Relaxed crystal structures

BaNi5Si3 (Cmcm), relaxed in r2SCAN:
{"group": "Cmcm", "cell": {"a": 3.69, "b": 11.954, "c": 11.904}, "sites": [["Ba", "4c", 0, 0.168, 0.25], ["Ni", "4a", 0, 0, 0], ["Ni", "8f", 0, 0.4491, 0.1446], ["Ni", "8f", 0, 0.8056, 0.0613], ["Si", "4c", 0, 0.8972, 0.25], ["Si", "8f", 0, 0.6172, 0.0311]]}

BaNi2Si4 (I4/mmm), relaxed in r2SCAN:
{"group": "I4/mmm", "cell": {"a": 6.752, "c": 5.916}, "sites": [["Ba", "2a", 0, 0, 0], ["Ni", "4d", 0, 0.5, 0.25], ["Si", "8j", 0.2468, 0.5, 0]]}

BaNi4Si4 (I4/m), relaxed in r2SCAN:
{"group": "I4/m", "cell": {"a": 8.178, "c": 4.088}, "sites": [["Ba", "2a", 0, 0, 0], ["Ni", "8h", 0.1304, 0.5958, 0], ["Si", "8h", 0.6647, 0.2121, 0]]}

BaNi4Ge4 (I4/m), relaxed in r2SCAN:
{"group": "I4/m", "cell": {"a": 8.195, "c": 4.446}, "sites": [["Ba", "2a", 0, 0, 0], ["Ni", "8h", 0.1124, 0.6118, 0], ["Ge", "8h", 0.6553, 0.2044, 0]]}

BaNi5Ga3 (Cmcm), relaxed in r2SCAN:
{"group": "Cmcm", "cell": {"a": 3.875, "b": 12.306, "c": 11.866}, "sites": [["Ba", "4c", 0, 0.1858, 0.25], ["Ni", "4a", 0, 0, 0], ["Ni", "8f", 0, 0.4527, 0.1425], ["Ni", "8f", 0, 0.8123, 0.0606], ["Ga", "4c", 0, 0.9146, 0.25], ["Ga", "8f", 0, 0.6217, 0.0374]]}

BaNi3Ge3 (Pm-3n), relaxed in r2SCAN:
{"group": "Pm-3n", "cell": {"a": 6.515}, "sites": [["Ba", "2a", 0, 0, 0], ["Ni", "6c", 0.25, 0, 0.5], ["Ge", "6d", 0.25, 0.5, 0]]}

Ba2Ni5As7 (P-4m2), relaxed in r2SCAN:
{"group": "P-4m2", "cell": {"a": 6.32, "c": 7.12}, "sites": [["Ba", "2g", 0, 0.5, 0.7538], ["Ni", "1d", 0, 0, 0.5], ["Ni", "4k", 0.2773, 0.5, 0.2498], ["As", "1a", 0, 0, 0], ["As", "4j", 0.2604, 0, 0.7266], ["As", "1b", 0.5, 0.5, 0], ["As", "1c", 0.5, 0.5, 0.5]]}
